Relaxed point defects in CsBiS2 (P21/c)

Each is one defect in a periodic cell, named by the atoms that it adds and removes. Nearby atoms may have rearranged, and its site needn't be the most stable one. Unless it was free, the lattice is the bulk crystal's, which may come from another functional.

One S vacancy (Bi12Cs12S23, charge +2), loosely relaxed in r2SCAN:
47
Lattice="0 -9.6105 0 -6.4055 0 -7.246 11.0736 0 -14.4952" pbc="T T T"
Bi 4.882 -6.61 -20.614
Bi 3.681 -1.436 -19.238
S 6.331 -6.959 -18.343
Bi 4.412 -7.948 -16.952
S 5.228 -0.772 -16.926
Cs 6.46 -4.16 -16.218
Cs 8.46 -9.061 -16.115
S 2.227 -5.537 -16.043
Cs 0.437 -8.847 -15.92
S 9.76 -5.8 -15.782
Bi 2.76 -3.114 -15.475
S 5.579 -7.302 -14.699
S 0.651 -2.463 -14.224
S 8.682 -2.466 -14.178
Bi 3.532 -6.366 -13.423
S 4.265 -3.933 -13.15
Cs 5.668 -0.674 -12.843
S 9.562 -8.565 -12.696
Cs -0.314 -5.478 -12.372
S 1.25 -8.754 -12.278
Cs 7.624 -5.325 -12.285
Bi 1.877 -1.582 -11.876
S 4.784 -7.125 -11.16
S -3.207 -7.283 -11.133
S 8.05 -1.97 -10.65
S -0.192 -2.371 -10.593
Bi 2.747 -7.991 -9.84
Cs -3.001 -4.163 -9.462
S -4.625 -0.93 -9.498
S 3.451 -0.807 -9.518
Cs 4.909 -4.063 -9.26
Cs -1.128 -9.008 -8.836
S 0.385 -5.682 -8.624
Bi 1.008 -3.245 -8.28
S -4.192 -7.267 -7.452
S 4.032 -7.138 -7.548
S -1.045 -2.501 -6.929
Bi 1.992 -6.407 -6.227
S 2.591 -3.958 -5.834
Cs 4.186 -0.654 -5.727
Cs -3.671 -0.526 -5.563
Cs -1.711 -5.659 -5.231
S -0.345 -8.894 -5.045
Bi 0.359 -1.721 -4.701
S -1.692 -2.639 -3.34
Bi 1.114 -8.12 -2.68
Bi -0.546 -3.369 -1.158

One S vacancy (Bi12Cs12S23, charge +1, atomic moments summing to 0.6 μB), loosely relaxed in r2SCAN:
47
Lattice="0 -9.6105 0 -6.4055 0 -7.246 11.0736 0 -14.4952" pbc="T T T"
Bi 5.016 -6.391 -20.705
S 3.427 -8.693 -19.911
Bi 3.563 -1.606 -19.164
S 6.412 -6.963 -18.364
Bi 4.428 -7.984 -17.123
S 5.16 -0.819 -16.9
Cs 6.403 -4.149 -16.276
Cs 8.462 -9.009 -16.064
S 2.152 -5.575 -15.975
Cs 0.461 -8.886 -15.93
S 9.784 -5.755 -15.783
Bi 2.671 -3.125 -15.516
S 5.579 -7.296 -14.764
S 0.602 -2.467 -14.178
S 8.553 -2.44 -14.177
Bi 3.569 -6.371 -13.469
S 4.29 -3.952 -13.14
Cs 5.679 -0.676 -12.87
Cs -0.29 -5.492 -12.379
Cs 7.68 -5.464 -12.357
S 1.237 -8.779 -12.264
Bi 1.864 -1.605 -11.875
S -3.18 -7.281 -11.161
S 4.826 -7.188 -11.162
S -0.198 -2.382 -10.574
S 7.871 -2.183 -10.569
Bi 2.779 -8.003 -9.854
S -4.579 -0.89 -9.488
S 3.45 -0.822 -9.491
Cs -3.02 -4.155 -9.443
Cs 4.927 -4.089 -9.33
Cs -1.122 -8.99 -8.81
S 0.389 -5.672 -8.631
Bi 1.01 -3.238 -8.256
S 4.052 -7.139 -7.55
S -4.023 -7.097 -7.539
S -1.047 -2.468 -6.921
Bi 2 -6.425 -6.229
S 2.576 -3.974 -5.818
Cs 4.169 -0.668 -5.713
Cs -3.818 -0.438 -5.6
Cs -1.706 -5.598 -5.191
S -0.374 -8.845 -4.998
Bi 0.321 -1.666 -4.675
S -1.714 -2.543 -3.311
Bi 1.169 -8.072 -2.614
Bi -0.601 -3.318 -1.076

One Cs vacancy (Bi12Cs11S24, charge -1), relaxed in r2SCAN:
47
Lattice="0 -9.6105 0 -6.4055 0 -7.246 11.0736 0 -14.4952" pbc="T T T"
Bi 5.192 -6.393 -20.75
Bi 3.415 -1.481 -19.057
S 6.354 -7.47 -18.482
Bi 4.204 -7.781 -17.117
S 4.429 -0.632 -16.491
Cs 0.549 -9.059 -16.178
Cs 8.34 -8.903 -16.006
S 1.785 -5.728 -15.679
Bi 2.665 -3.334 -15.502
S 5.461 -7.158 -14.799
S 0.648 -2.357 -14.257
S 8.687 -2.344 -14.228
Bi 3.448 -6.47 -13.385
Cs 5.696 -0.758 -12.965
S 3.957 -3.991 -12.93
Cs 7.624 -5.394 -12.838
Cs -0.249 -5.419 -12.477
S 1.157 -8.723 -12.175
S 8.911 -8.747 -12.192
Bi 1.881 -1.565 -11.933
S 4.845 -7.29 -11.151
S -3.091 -7.143 -11.143
S 7.84 -2.618 -10.655
S -0.133 -2.411 -10.604
Bi 2.821 -8.07 -9.803
S -4.336 -0.859 -9.559
S 3.474 -0.921 -9.491
Cs 4.952 -4.226 -9.309
Cs -2.97 -4.168 -9.238
Cs -0.988 -8.947 -8.852
S 0.633 -5.671 -8.726
Bi 1.198 -3.205 -8.317
S -3.839 -7.252 -7.529
S 4.074 -7.256 -7.496
S -0.847 -2.476 -6.959
Bi 2.042 -6.348 -6.236
S -5.176 -3.979 -5.959
S 2.795 -3.918 -5.946
Cs -3.694 -0.752 -5.779
Cs 4.219 -0.639 -5.653
S -0.162 -8.724 -5.109
Cs -2.022 -5.399 -4.875
Bi 0.422 -1.568 -4.686
S -1.632 -2.238 -3.34
Bi 1.306 -8.041 -2.607
S -0.91 -5.639 -1.472
Bi -0.381 -3.156 -1.059

One Bi vacancy (Bi11Cs12S24, charge -3), loosely relaxed in r2SCAN:
47
Lattice="0 -9.6105 0 -6.4055 0 -7.246 11.0736 0 -14.4952" pbc="T T T"
S 5.336 -3.552 -20.169
Bi 3.352 -1.654 -19.08
S 6.38 -7.53 -18.309
Bi 4.325 -8.035 -17.068
Cs 6.518 -4.079 -16.697
S 4.553 -0.941 -16.398
Cs 0.567 -9.075 -16.152
Cs 8.564 -8.747 -15.822
S 1.816 -5.795 -15.688
Bi 2.516 -3.326 -15.548
S 5.614 -6.999 -14.706
S 0.506 -2.385 -14.262
S 8.481 -2.27 -14.193
Bi 3.533 -6.427 -13.396
S 3.912 -3.936 -12.92
Cs 5.673 -0.687 -12.91
Cs 8.432 -5.519 -12.655
Cs -0.214 -5.441 -12.513
S 1.185 -8.749 -12.244
S 8.947 -8.785 -12.012
Bi 1.838 -1.616 -11.975
S -3.025 -7.082 -11.245
S 4.849 -7.307 -11.11
S 7.677 -2.725 -10.612
S -0.174 -2.405 -10.621
Bi 2.821 -8.116 -9.822
S 3.509 -0.976 -9.599
S -4.363 -0.776 -9.618
Cs -3.044 -4.094 -9.367
Cs 4.875 -4.307 -9.313
Cs -0.949 -8.964 -8.878
S 0.813 -5.661 -8.903
Bi 1.167 -3.208 -8.287
S -3.594 -7.142 -7.664
S 4.081 -7.363 -7.509
S -0.933 -2.703 -6.939
Bi 2.065 -6.412 -6.236
S 2.84 -3.951 -6.033
Cs -3.741 -0.533 -5.91
Cs 4.099 -0.658 -5.613
S -0.052 -8.738 -5.428
Cs -2.152 -5.52 -5.045
Bi 0.283 -1.518 -4.641
S -1.801 -1.991 -3.335
Bi 1.487 -7.859 -2.384
S -1.221 -5.509 -1.503
Bi -0.446 -3.219 -0.811

One Bi vacancy (Bi11Cs12S24, charge -2, atomic moments summing to 0.6 μB), loosely relaxed in r2SCAN:
47
Lattice="0 -9.6105 0 -6.4055 0 -7.246 11.0736 0 -14.4952" pbc="T T T"
S 5.095 -3.354 -19.928
Bi 3.26 -1.633 -19.073
S 6.43 -7.438 -18.301
Bi 4.366 -7.978 -17.086
Cs 6.451 -4.125 -16.635
S 4.546 -0.939 -16.61
Cs 0.573 -9.077 -16.147
Cs 8.599 -8.702 -15.854
S 1.837 -5.81 -15.706
Bi 2.545 -3.36 -15.517
S 5.581 -7.147 -14.716
S 0.539 -2.413 -14.251
S 8.373 -2.247 -14.222
Bi 3.525 -6.461 -13.391
S 3.983 -3.955 -13.021
Cs 5.601 -0.683 -12.889
Cs 8.372 -5.516 -12.657
Cs -0.193 -5.455 -12.506
S 1.256 -8.766 -12.291
S 8.952 -8.787 -12.101
Bi 1.863 -1.63 -11.946
S -2.992 -7.133 -11.255
S 4.875 -7.265 -11.124
S 7.661 -2.719 -10.622
S -0.166 -2.395 -10.601
Bi 2.851 -8.118 -9.837
S 3.543 -0.974 -9.608
S -4.37 -0.789 -9.605
Cs -2.991 -4.113 -9.421
Cs 4.847 -4.288 -9.301
Cs -0.935 -8.967 -8.867
S 0.824 -5.659 -8.884
Bi 1.137 -3.209 -8.252
S -3.577 -7.137 -7.656
S 4.108 -7.379 -7.53
S -0.963 -2.714 -6.884
Bi 2.103 -6.434 -6.241
S 2.845 -3.974 -6.019
Cs -3.743 -0.5 -5.836
Cs 4.148 -0.679 -5.612
S -0.098 -8.776 -5.366
Cs -1.941 -5.64 -5.036
Bi 0.335 -1.536 -4.636
S -1.774 -2.029 -3.282
Bi 1.521 -7.867 -2.384
S -1.289 -5.428 -1.471
Bi -0.607 -3.086 -0.967

One interstitial S atom (Bi12Cs12S25, charge -2), loosely relaxed in r2SCAN:
49
Lattice="0 -9.6105 0 -6.4055 0 -7.246 11.0736 0 -14.4952" pbc="T T T"
Bi 5.028 -6.275 -20.694
S 5.691 -3.881 -20.249
Bi 3.419 -1.604 -19.181
S 6.277 -7.208 -18.379
Bi 4.268 -8.045 -17.051
S 4.949 -0.898 -16.752
Cs 6.419 -4.151 -16.515
Cs 0.555 -9.102 -16.129
Cs 8.394 -8.958 -16.102
S 2.017 -5.793 -15.931
Bi 2.637 -3.355 -15.537
S 5.581 -7.268 -14.754
S 0.599 -2.562 -14.256
S 8.512 -2.385 -14.226
Bi 3.574 -6.492 -13.361
S 4.227 -4.011 -13.128
Cs 5.734 -0.699 -12.915
Cs -1.967 -0.589 -12.768
Cs 7.631 -5.507 -12.425
S 1.423 -8.775 -12.286
Cs -0.212 -5.493 -12.314
S 9.09 -8.758 -12.192
Bi 1.989 -1.65 -11.93
S 4.831 -7.262 -11.127
S -3.149 -7.168 -11.134
S 7.825 -2.505 -10.639
S -0.043 -2.274 -10.501
S 3.821 -1.139 -9.876
Bi 2.857 -8.269 -9.682
Cs -3.084 -4.016 -9.467
S -4.599 -0.767 -9.479
Cs 4.842 -4.326 -9.276
S 1.177 -5.789 -8.97
Cs -1.225 -8.85 -8.713
Bi 1.304 -2.723 -8.126
S 4.28 -7.298 -7.527
S -3.992 -7.028 -7.515
S 1.579 -0.272 -7.167
S -1.02 -2.634 -6.923
Bi 2.087 -6.373 -6.52
S 2.796 -3.949 -5.943
Cs -3.89 -0.633 -5.69
Cs -1.933 -5.43 -5.05
Bi 0.247 -1.315 -4.887
S -0.838 -8.64 -4.726
S -1.85 -2.411 -3.363
Bi 1.216 -7.916 -2.604
S -1.181 -5.612 -1.365
Bi -0.595 -3.113 -1.196

One interstitial S atom (Bi12Cs12S25, charge -1, atomic moments summing to 0.6 μB), loosely relaxed in r2SCAN:
49
Lattice="0 -9.6105 0 -6.4055 0 -7.246 11.0736 0 -14.4952" pbc="T T T"
Bi 5.046 -6.354 -20.708
S 5.69 -3.946 -20.276
Bi 3.397 -1.583 -19.152
S 6.309 -7.259 -18.407
Bi 4.285 -8.026 -17.064
S 4.932 -0.867 -16.718
Cs 6.469 -4.169 -16.543
Cs 0.546 -9.018 -16.061
Cs 8.425 -8.957 -16.09
S 1.993 -5.703 -15.876
Bi 2.675 -3.279 -15.522
S 5.593 -7.221 -14.777
S 0.678 -2.44 -14.184
S 8.533 -2.377 -14.233
Bi 3.592 -6.422 -13.388
S 4.272 -3.966 -13.141
Cs 5.708 -0.659 -12.936
Cs -2.003 -0.591 -12.762
Cs 7.661 -5.456 -12.458
Cs -0.25 -5.453 -12.375
S 1.356 -8.751 -12.197
S 9.109 -8.754 -12.229
Bi 1.968 -1.604 -11.854
S -3.182 -7.181 -11.164
S 4.856 -7.225 -11.14
S 7.79 -2.444 -10.606
S -0.082 -2.345 -10.535
Bi 2.8 -8.025 -9.711
S 3.62 -1.042 -9.506
S -4.596 -0.811 -9.516
Cs -3.061 -4.087 -9.43
Cs 4.982 -4.261 -9.241
S 1.07 -5.824 -8.97
Cs -1.221 -8.871 -8.787
Bi 1.217 -2.912 -8.168
S -3.985 -7.098 -7.555
S 4.233 -7.223 -7.494
S 1.694 -0.372 -7.452
S -1.05 -2.668 -6.932
Bi 2.054 -6.386 -6.439
S 2.686 -3.947 -5.888
Cs -3.889 -0.669 -5.767
Cs -1.932 -5.503 -5.09
S -0.659 -8.738 -4.908
Bi 0.258 -1.487 -4.818
S -1.76 -2.422 -3.368
Bi 1.194 -7.97 -2.635
S -1.185 -5.633 -1.36
Bi -0.541 -3.172 -1.113

One interstitial Cs atom (Bi12Cs13S24, charge +1), relaxed in r2SCAN:
49
Lattice="0 -9.6105 0 -6.4055 0 -7.246 11.0736 0 -14.4952" pbc="T T T"
Bi 5.005 -6.466 -20.623
S 5.65 -3.998 -20.333
Bi 3.426 -1.582 -19.182
S 6.379 -7.243 -18.395
Bi 4.347 -8.035 -17.07
S 5.005 -0.865 -16.726
Cs 6.426 -4.186 -16.541
Cs 0.631 -8.88 -16.226
Cs 8.397 -9.065 -16.048
S 2.13 -5.615 -15.923
S 9.847 -5.799 -15.801
Bi 2.762 -3.145 -15.622
S 5.626 -7.15 -14.816
S 8.559 -2.454 -14.195
S 0.759 -2.418 -14.204
Bi 3.622 -6.247 -13.547
S 4.339 -3.81 -13.198
Cs 5.798 -0.54 -12.97
Cs -1.608 -0.449 -12.888
S 1.722 -8.853 -12.514
Cs 7.752 -5.423 -12.472
Cs -0.239 -5.448 -12.44
S 9.183 -8.748 -12.28
Bi 2.112 -1.746 -11.948
S -3.225 -7.329 -11.17
S 4.992 -7.007 -11.214
S 7.799 -2.371 -10.606
S -0.034 -2.293 -10.544
Bi 2.967 -7.986 -10.13
S 3.823 -0.749 -9.72
Cs -3.064 -4.179 -9.293
Cs 5.015 -4.069 -9.274
Cs -1.682 -9.168 -8.79
S 0.249 -5.867 -8.621
Bi 1.007 -3.488 -8.32
S -4.073 -7.21 -7.541
S 4.038 -7.133 -7.546
Cs 1.587 -0.056 -7.282
S -0.915 -2.531 -6.945
Bi 2.106 -6.22 -6.161
S 2.828 -3.824 -5.864
Cs -3.929 -0.738 -5.517
Cs -1.896 -5.574 -5.216
S -0.651 -8.886 -4.841
Bi 0.158 -1.657 -4.392
S -1.88 -2.605 -3.299
Bi 1.018 -7.902 -2.563
S 1.421 -0.783 -2
Bi -0.51 -3.362 -0.97

One interstitial Bi atom (Bi13Cs12S24, charge +3), loosely relaxed in r2SCAN:
49
Lattice="0 -9.6105 0 -6.4055 0 -7.246 11.0736 0 -14.4952" pbc="T T T"
Bi 5.116 -6.363 -20.404
S 5.854 -3.915 -20.218
Bi 3.621 -1.571 -19.156
S 6.493 -7.265 -18.298
Bi 4.434 -8.068 -16.998
S 5.085 -0.908 -16.675
Cs 6.652 -4.155 -16.508
Cs 0.749 -9.01 -16.292
Cs 8.51 -9.069 -15.918
S 2.134 -5.733 -15.875
Bi 2.914 -3.288 -15.665
S 5.68 -7.182 -14.744
S 0.88 -2.409 -14.391
S 8.736 -2.484 -14.178
Bi 3.593 -6.387 -13.532
S 4.226 -3.972 -13.043
Cs 5.867 -0.746 -13.049
Cs -0.379 -5.646 -12.635
Cs 7.751 -5.542 -12.476
S 1.256 -8.861 -12.39
S 9.27 -8.759 -12.208
Bi 1.87 -1.777 -12.038
S 4.817 -7.495 -11.133
S -0.23 -2.664 -10.876
S -3.527 -6.319 -10.764
S 8.003 -2.503 -10.634
Bi 2.543 -7.939 -10.213
Cs -1.703 -9.041 -10.081
Cs 5.222 -4.305 -9.551
S 2.742 -0.717 -9.247
S -4.842 -0.61 -9.149
Bi 1.258 -3.547 -8.693
Cs -2.883 -3.771 -8.648
S -0.002 -5.74 -8.362
Bi 0.788 -9.143 -7.541
S -4.01 -7.19 -7.362
S -0.109 -1.997 -7.126
S 2.993 -7.872 -6.955
S 3.155 -4.152 -6.62
Cs 4.406 -1.179 -6.18
Bi 1.656 -5.981 -5.85
Cs -3.623 -0.654 -5.551
S -0.146 -8.79 -5.043
Cs -1.969 -5.498 -5.021
Bi 0.707 -1.502 -4.215
S -1.451 -2.454 -3.363
Bi 1 -7.555 -2.251
S -1.09 -5.748 -1.251
Bi -0.315 -3.306 -0.927

One interstitial Bi atom (Bi13Cs12S24, charge +2, atomic moments summing to 0.7 μB), relaxed in r2SCAN:
49
Lattice="0 -9.6105 0 -6.4055 0 -7.246 11.0736 0 -14.4952" pbc="T T T"
Bi 5.13 -6.374 -20.526
S 5.873 -3.944 -20.3
Bi 3.544 -1.566 -19.128
S 6.462 -7.24 -18.331
Bi 4.4 -8.038 -17.019
S 5.044 -0.873 -16.672
Cs 6.59 -4.158 -16.489
Cs 0.6 -8.968 -16.197
Cs 8.454 -9.025 -15.926
S 2.068 -5.722 -15.889
Bi 2.826 -3.291 -15.639
S 5.637 -7.192 -14.721
S 0.797 -2.435 -14.346
S 8.672 -2.478 -14.157
Bi 3.57 -6.384 -13.47
S 4.248 -3.959 -13.088
Cs -1.893 -0.902 -13.097
Cs 5.811 -0.689 -12.977
Cs -0.408 -5.621 -12.667
Cs 7.712 -5.517 -12.412
S 1.203 -8.85 -12.338
S 9.21 -8.759 -12.19
Bi 1.906 -1.713 -12.051
S 4.765 -7.301 -11.089
S -3.454 -6.721 -10.986
S -0.148 -2.633 -10.841
S 7.908 -2.444 -10.608
Bi 2.555 -7.952 -10.033
Cs -1.479 -8.976 -9.514
Cs 5.08 -4.177 -9.42
S 3.069 -0.816 -9.309
S -4.7 -0.718 -9.317
Cs -2.927 -3.98 -8.961
S 0.191 -5.783 -8.586
Bi 1.238 -3.459 -8.64
S -3.977 -7.224 -7.452
Bi 1.299 -9.539 -7.261
S 3.447 -7.557 -7.31
S -0.419 -2.087 -7.211
S 2.93 -3.871 -6.293
Bi 1.752 -6.081 -6.091
Cs -3.664 -0.669 -5.598
Cs -1.917 -5.48 -5.088
S -0.241 -8.829 -5.023
Bi 0.547 -1.59 -4.317
S -1.615 -2.439 -3.313
Bi 1.051 -7.755 -2.384
S -1.073 -5.724 -1.313
Bi -0.378 -3.282 -0.949

S in place of one Cs atom (Bi12Cs11S25, charge +1), loosely relaxed in r2SCAN:
48
Lattice="0 -9.6105 0 -6.4055 0 -7.246 11.0736 0 -14.4952" pbc="T T T"
Bi 4.867 -6.51 -20.793
S 5.992 -4.022 -20.071
Bi 3.625 -1.436 -19.237
S 6.384 -6.714 -18.133
S 6.263 -4.651 -18.101
Bi 4.234 -7.827 -16.98
S 5.245 -0.522 -17.008
Cs 8.446 -8.931 -16.094
Cs 0.449 -8.906 -15.97
S 1.955 -5.609 -15.836
Bi 2.837 -3.266 -15.45
S 5.399 -7.285 -14.674
S 0.758 -2.363 -14.252
S 8.671 -2.294 -14.282
Bi 3.402 -6.427 -13.323
S 4.037 -3.965 -12.934
Cs 5.752 -0.721 -12.905
Cs 7.475 -5.228 -12.687
S 9.476 -8.55 -12.541
Cs -0.315 -5.44 -12.432
S 1.178 -8.748 -12.172
Bi 1.903 -1.583 -11.877
S -3.17 -7.334 -11.095
S 4.795 -7.226 -11.128
S -0.132 -2.439 -10.567
S 8.056 -2.164 -10.607
Bi 2.77 -8.043 -9.776
S -4.545 -0.964 -9.43
S 3.451 -0.866 -9.431
Cs -2.96 -4.258 -9.316
Cs 5.061 -4.125 -9.285
Cs -1.057 -9.01 -8.819
S 0.404 -5.717 -8.581
Bi 1.132 -3.294 -8.289
S 4.046 -7.168 -7.486
S -4.097 -7.342 -7.391
S -0.889 -2.447 -6.955
Bi 1.997 -6.439 -6.171
S 2.624 -4.002 -5.767
Cs 4.248 -0.7 -5.711
Cs -3.642 -0.699 -5.615
Cs -1.74 -5.538 -5.261
S -0.347 -8.845 -4.946
Bi 0.465 -1.659 -4.716
S -1.538 -2.565 -3.364
Bi 1.181 -8.147 -2.589
S -1.054 -5.697 -1.231
Bi -0.448 -3.142 -1.1

S in place of one Cs atom (Bi12Cs11S25, charge -1), relaxed in r2SCAN:
48
Lattice="0 -9.6105 0 -6.4055 0 -7.246 11.0736 0 -14.4952" pbc="T T T"
Bi 5.139 -6.324 -20.746
Bi 3.507 -1.683 -19.365
S 6.287 -7.066 -18.366
Bi 4.236 -7.903 -17.124
S 5.402 -0.681 -17.144
Cs 0.471 -9.181 -16.038
Cs 8.468 -8.854 -16.015
S 1.885 -6.091 -15.728
Bi 2.746 -3.528 -15.48
S 4.999 -1.805 -15.486
S 5.365 -7.507 -14.714
S 8.683 -2.408 -14.366
S 0.663 -2.498 -14.24
Bi 3.344 -6.628 -13.41
Cs 7.455 -5.388 -12.982
S 3.943 -4.115 -12.999
Cs 5.842 -0.667 -12.504
S 9.233 -8.821 -12.37
Cs -0.292 -5.501 -12.448
S 1.176 -8.827 -12.216
Bi 1.908 -1.67 -11.994
S 4.813 -7.273 -11.059
S -3.122 -7.206 -11.115
S 8.012 -2.581 -10.672
S -0.098 -2.463 -10.61
Bi 2.809 -8.139 -9.765
S -4.355 -0.9 -9.55
S 3.496 -0.974 -9.453
Cs 5.042 -4.285 -9.283
Cs -2.912 -4.222 -9.259
Cs -0.997 -8.983 -8.829
S 0.555 -5.708 -8.666
Bi 1.209 -3.255 -8.322
S -3.894 -7.259 -7.484
S 4.023 -7.297 -7.456
S -0.837 -2.468 -7
Bi 1.992 -6.387 -6.193
S -5.157 -3.911 -6.063
S 2.77 -3.966 -5.903
Cs -3.693 -0.676 -5.75
Cs 4.216 -0.701 -5.632
S -0.197 -8.719 -5.1
Cs -1.958 -5.38 -5.033
Bi 0.426 -1.566 -4.731
S -1.623 -2.248 -3.408
Bi 1.279 -8.079 -2.568
S -0.884 -5.662 -1.562
Bi -0.327 -3.196 -1.17

S in place of one Cs atom (Bi12Cs11S25, charge -3), loosely relaxed in r2SCAN:
48
Lattice="0 -9.6105 0 -6.4055 0 -7.246 11.0736 0 -14.4952" pbc="T T T"
Bi 5.28 -6.023 -20.33
S 2.857 -8.739 -19.245
Bi 3.528 -1.58 -18.754
S 6.558 -7.222 -18.278
S 3.902 -4.935 -18.076
Bi 4.129 -7.305 -17.06
Cs 6.781 -4.108 -16.184
S 4.318 -1.166 -16.127
Cs 0.621 -9.191 -15.986
Cs 8.616 -8.601 -15.682
Bi 2.727 -3.399 -15.654
S 1.848 -6.118 -15.39
S 5.582 -7.061 -14.685
S 0.643 -2.52 -14.168
S 8.915 -2.188 -14.14
Bi 3.549 -6.439 -13.298
S 4.06 -3.921 -13.015
Cs 5.849 -0.73 -12.977
Cs -0.221 -5.584 -12.447
S 1.138 -8.881 -12.063
Bi 1.878 -1.747 -11.951
S 4.87 -7.609 -10.991
S -3.005 -7.2 -11.02
S 7.709 -2.432 -10.562
S -0.088 -2.622 -10.545
Bi 2.814 -8.28 -9.706
Cs 5.196 -4.462 -9.536
S -4.335 -0.81 -9.417
Cs -2.91 -4.185 -9.17
S 3.384 -1.114 -9.239
Cs -0.974 -9.012 -8.79
S 0.452 -5.781 -8.42
Bi 1.24 -3.324 -8.211
S 4.051 -7.281 -7.416
S -3.765 -7.215 -7.383
S -0.752 -2.374 -6.913
Bi 2.043 -6.452 -6.08
S -4.694 -3.745 -6.073
S 2.688 -3.97 -5.755
Cs 4.268 -0.744 -5.595
Cs -3.631 -0.518 -5.577
S -0.204 -8.656 -5.059
Cs -1.657 -5.365 -5.052
Bi 0.469 -1.442 -4.606
S -1.568 -2.16 -3.252
Bi 1.427 -7.918 -2.313
S -0.75 -5.498 -1.436
Bi -0.191 -3.025 -0.987

S in place of one Cs atom (Bi12Cs11S25, charge +2, atomic moments summing to 0.6 μB), loosely relaxed in r2SCAN:
48
Lattice="0 -9.6105 0 -6.4055 0 -7.246 11.0736 0 -14.4952" pbc="T T T"
Bi 4.802 -6.493 -20.784
S 6.005 -3.954 -19.976
Bi 3.642 -1.376 -19.256
S 6.42 -6.624 -18.105
S 6.276 -4.588 -18.055
Bi 4.249 -7.753 -16.953
S 5.159 -0.485 -16.969
Cs 8.435 -8.952 -16.106
Cs 0.464 -8.946 -15.981
S 2.008 -5.642 -15.888
S 9.968 -5.717 -15.697
Bi 2.895 -3.288 -15.452
S 5.389 -7.279 -14.654
S 0.803 -2.411 -14.277
S 8.687 -2.28 -14.28
Bi 3.384 -6.447 -13.29
S 4.001 -3.968 -12.911
Cs 5.753 -0.735 -12.901
Cs 7.444 -5.191 -12.67
S 9.45 -8.485 -12.58
Cs -0.341 -5.449 -12.421
S 1.209 -8.751 -12.213
Bi 1.923 -1.586 -11.879
S -3.186 -7.359 -11.092
S 4.788 -7.231 -11.127
S -0.103 -2.432 -10.576
S 8.109 -2.166 -10.626
Bi 2.762 -8.056 -9.784
S 3.473 -0.889 -9.495
S -4.598 -0.971 -9.394
Cs -2.934 -4.259 -9.348
Cs 5.065 -4.151 -9.28
Cs -1.068 -9.018 -8.817
S 0.425 -5.727 -8.592
Bi 1.148 -3.311 -8.279
S 4.045 -7.215 -7.501
S -4.164 -7.31 -7.355
S -0.88 -2.453 -6.956
Bi 2.002 -6.468 -6.18
S 2.626 -4.025 -5.784
Cs 4.255 -0.729 -5.723
Cs -3.626 -0.653 -5.627
Cs -1.696 -5.562 -5.325
S -0.349 -8.864 -4.931
Bi 0.456 -1.679 -4.712
S -1.555 -2.605 -3.362
Bi 1.15 -8.153 -2.597
Bi -0.448 -3.145 -1.11

S in place of one Cs atom (Bi12Cs11S25, charge -2, atomic moments summing to 0.6 μB), loosely relaxed in r2SCAN:
48
Lattice="0 -9.6105 0 -6.4055 0 -7.246 11.0736 0 -14.4952" pbc="T T T"
Bi 5.254 -6.185 -20.403
S 3.084 -8.87 -19.341
Bi 3.56 -1.735 -18.831
S 6.618 -7.271 -18.295
S 3.672 -5.271 -17.863
Bi 4.332 -7.667 -17.051
Cs 6.712 -4.159 -16.265
S 4.435 -1.159 -16.16
Cs 0.56 -9.089 -16.088
Cs 8.648 -8.728 -15.692
S 1.993 -6.018 -15.717
Bi 2.719 -3.231 -15.574
S 5.658 -7.093 -14.654
S 0.631 -2.379 -14.17
S 8.831 -2.321 -14.092
Bi 3.56 -6.454 -13.387
S 3.967 -3.947 -12.974
Cs 5.826 -0.73 -12.929
Cs -0.198 -5.466 -12.423
S 1.108 -8.779 -12.042
Bi 1.86 -1.633 -11.903
S 4.798 -7.455 -11.079
S -3.003 -7.138 -11.009
S -0.106 -2.513 -10.513
S 7.731 -2.402 -10.536
Bi 2.787 -8.17 -9.719
Cs 5.149 -4.354 -9.528
S -4.327 -0.797 -9.408
S 3.428 -0.999 -9.321
Cs -2.93 -4.147 -9.12
Cs -0.977 -8.969 -8.761
S 0.485 -5.709 -8.458
Bi 1.226 -3.259 -8.197
S -3.811 -7.211 -7.369
S 4.108 -7.206 -7.442
S -0.779 -2.368 -6.873
Bi 2.094 -6.399 -6.1
S -4.854 -3.836 -5.898
S 2.725 -3.934 -5.76
Cs 4.244 -0.655 -5.586
Cs -3.632 -0.59 -5.601
S -0.174 -8.687 -4.999
Cs -1.665 -5.389 -5.041
Bi 0.468 -1.489 -4.56
S -1.575 -2.22 -3.204
Bi 1.403 -7.93 -2.377
S -0.76 -5.557 -1.372
Bi -0.237 -3.083 -0.931

S in place of one Bi atom (Bi11Cs12S25, charge +1), loosely relaxed in r2SCAN:
48
Lattice="0 -9.6105 0 -6.4055 0 -7.246 11.0736 0 -14.4952" pbc="T T T"
S 5.673 -6.335 -20.431
S 5.78 -4.323 -20.218
Bi 3.422 -1.656 -19.205
S 6.411 -7.109 -18.585
Bi 4.253 -8.007 -17.197
S 5.045 -0.761 -16.852
Cs 6.44 -4.119 -16.504
Cs 0.462 -9.021 -16.037
Cs 8.474 -8.964 -15.942
S 2.035 -5.728 -15.908
Bi 2.669 -3.287 -15.532
S 5.607 -7.237 -14.918
S 0.641 -2.501 -14.202
S 8.556 -2.469 -14.247
Bi 3.605 -6.45 -13.515
S 4.229 -4.012 -13.152
Cs 5.686 -0.723 -12.989
Cs 7.891 -5.577 -12.575
Cs -0.272 -5.492 -12.411
S 9.144 -8.854 -12.252
S 1.225 -8.782 -12.271
Bi 1.878 -1.602 -11.883
S 4.891 -7.278 -11.207
S -3.218 -7.184 -11.046
S 7.83 -2.479 -10.634
S -0.152 -2.422 -10.578
Bi 2.826 -7.986 -9.881
Cs 4.98 -4.147 -9.419
S -4.59 -0.769 -9.374
S 3.371 -0.818 -9.42
Cs -2.997 -4.05 -9.29
Cs -1.026 -8.908 -8.893
S 0.353 -5.616 -8.508
Bi 1.111 -3.195 -8.237
S 4.05 -7.082 -7.548
S -3.983 -6.97 -7.253
S -0.888 -2.221 -6.945
Bi 1.992 -6.385 -6.206
S 2.51 -3.919 -5.753
Cs -3.839 -0.642 -5.732
Cs 4.197 -0.628 -5.734
Cs -1.677 -5.319 -5.201
S -0.346 -8.681 -4.857
Bi 0.37 -1.546 -4.609
S -1.711 -2.326 -3.344
Bi 1.072 -7.984 -2.615
S -1.367 -5.697 -1.55
Bi -0.576 -3.384 -1.148
